Relaxed structures: Im-3m Na(110) on P63/mmc Hf2S(10-10)

10 cells of Na(110) on 3 of Hf2S(10-10), with [1-1-2] along [1-210]; the film is strained by −1.5% and −3.0% in the plane and +1.9% along its normal. The learned potential PET-MAD placed the film on the substrate, for up to three pairs of terminations. DFT then relaxed up to 6 Å on each side of the interface, with the rest of the substrate held and the rest of the film rigid, and the same atoms of each slab alone.

The interface (Hf48Na40S24), relaxed in r2SCAN+rVV10:
112
Lattice="-10.0973 0 0 -3.3657 -11.71 0 0 0 35.84" pbc="T T F"
S -10.096 -2.928 6.765
S -6.73 -2.928 6.765
S -3.365 -2.928 6.765
Hf -8.413 -4.615 7.817
Hf -5.047 -4.615 7.817
Hf -1.681 -4.615 7.817
Hf -8.419 -1.236 7.814
Hf -5.053 -1.236 7.814
Hf -1.687 -1.236 7.814
Hf -10.099 -10.644 8.796
Hf -6.734 -10.644 8.796
Hf -3.368 -10.644 8.796
Hf -10.095 -6.926 8.796
Hf -6.73 -6.926 8.796
Hf -3.364 -6.926 8.796
S -11.779 -8.783 9.572
S -8.414 -8.783 9.572
S -5.048 -8.783 9.572
S -8.416 -2.926 9.748
S -5.051 -2.926 9.748
S -1.685 -2.926 9.748
Hf -10.101 -4.681 10.694
Hf -6.735 -4.681 10.694
Hf -3.369 -4.681 10.694
Hf -10.098 -1.171 10.697
Hf -6.733 -1.171 10.697
Hf -3.367 -1.171 10.697
Hf -11.78 -10.511 11.626
Hf -8.414 -10.511 11.626
Hf -5.048 -10.511 11.626
Hf -11.781 -7.05 11.629
Hf -8.415 -7.05 11.629
Hf -5.049 -7.05 11.629
S -10.097 -8.783 12.614
S -6.731 -8.783 12.614
S -3.366 -8.783 12.614
S -10.097 -2.928 12.614
S -6.732 -2.928 12.614
S -3.366 -2.928 12.614
Hf -8.415 -4.651 13.59
Hf -1.684 -4.651 13.587
Hf -5.047 -4.65 13.589
Hf -8.413 -1.201 13.589
Hf -5.047 -1.203 13.599
Hf -1.681 -1.201 13.59
Hf -10.103 -10.551 14.506
Hf -6.726 -10.547 14.499
Hf -3.365 -10.542 14.501
Hf -10.102 -7.015 14.5
Hf -6.729 -7.018 14.491
Hf -3.363 -7.013 14.51
S -8.415 -8.778 15.449
S -11.78 -8.783 15.481
S -5.048 -8.773 15.474
S -8.407 -2.919 15.559
S -5.036 -2.934 15.565
S -1.677 -2.925 15.558
Hf -10.09 -4.695 16.533
Hf -6.732 -4.702 16.497
Hf -3.336 -4.706 16.544
Hf -3.362 -1.161 16.54
Hf -10.091 -1.148 16.511
Hf -6.721 -1.167 16.567
Hf -8.404 -10.474 17.333
Hf -8.428 -7.072 17.342
Hf -11.77 -10.492 17.381
Hf -5.045 -10.496 17.353
Hf -11.777 -7.085 17.388
Hf -5.08 -7.058 17.371
S -10.08 -8.787 18.533
S -6.731 -8.784 18.525
S -3.387 -8.776 18.593
Na -4.81 -3.405 19.203
Na -1.769 -1.476 19.54
Na -8.463 -1.376 19.605
Na -11.089 -4.761 19.719
Na -7.739 -4.749 19.697
Na -5.183 -0.297 20.141
Na -3.862 -6.427 20.371
Na -5.128 -9.76 20.678
Na -11.689 -9.235 20.732
Na -8.332 -8.199 20.703
Na -6.543 -5.729 23.042
Na -9.841 -3.254 22.955
Na -6.478 -2.218 22.985
Na -13.201 -11.514 23.133
Na -3.161 -4.313 23.09
Na -3.108 -0.845 23.098
Na -10.112 -6.713 23.2
Na -9.843 -10.404 23.37
Na -3.293 -7.955 23.5
Na -6.623 -9.133 23.592
Na -8.244 -11.472 26.253
Na -4.878 -10.3 26.253
Na -11.61 -9.129 26.253
Na -8.244 -7.958 26.253
Na -4.878 -6.787 26.253
Na -11.61 -5.616 26.253
Na -8.244 -4.446 26.253
Na -4.878 -3.274 26.253
Na -1.513 -2.103 26.253
Na -8.244 -0.932 26.253
Na -13.294 -11.471 29.203
Na -9.928 -10.3 29.203
Na -6.562 -9.129 29.203
Na -3.197 -7.958 29.203
Na -9.928 -6.787 29.203
Na -6.562 -5.616 29.203
Na -3.197 -4.445 29.203
Na -9.928 -3.273 29.203
Na -6.562 -2.103 29.203
Na -3.197 -0.931 29.203

The strained slab of Im-3m Na(110) alone (Na40), relaxed in r2SCAN+rVV10:
40
Lattice="-10.0973 0 0 -3.3657 -11.71 0 0 0 22.4" pbc="T T F"
Na -8.235 -11.466 6.765
Na -4.87 -10.295 6.765
Na -11.601 -9.124 6.765
Na -8.235 -7.953 6.765
Na -4.87 -6.782 6.765
Na -11.601 -5.611 6.765
Na -8.235 -4.44 6.765
Na -4.87 -3.269 6.765
Na -1.504 -2.098 6.765
Na -8.235 -0.927 6.765
Na -13.282 -11.464 9.71
Na -9.916 -10.293 9.71
Na -6.551 -9.123 9.71
Na -3.185 -7.952 9.71
Na -9.916 -6.78 9.71
Na -6.551 -5.609 9.71
Na -3.185 -4.438 9.71
Na -9.916 -3.268 9.71
Na -6.551 -2.096 9.71
Na -3.185 -0.925 9.71
Na -8.232 -11.472 12.685
Na -4.866 -10.3 12.685
Na -11.598 -9.129 12.685
Na -8.232 -7.958 12.685
Na -4.866 -6.787 12.685
Na -11.598 -5.616 12.685
Na -8.232 -4.446 12.685
Na -4.866 -3.274 12.685
Na -1.5 -2.103 12.685
Na -8.232 -0.932 12.685
Na -13.282 -11.471 15.635
Na -9.916 -10.3 15.635
Na -6.55 -9.129 15.635
Na -3.185 -7.958 15.635
Na -9.916 -6.787 15.635
Na -6.55 -5.616 15.635
Na -3.185 -4.445 15.635
Na -9.916 -3.273 15.635
Na -6.55 -2.103 15.635
Na -3.185 -0.931 15.635
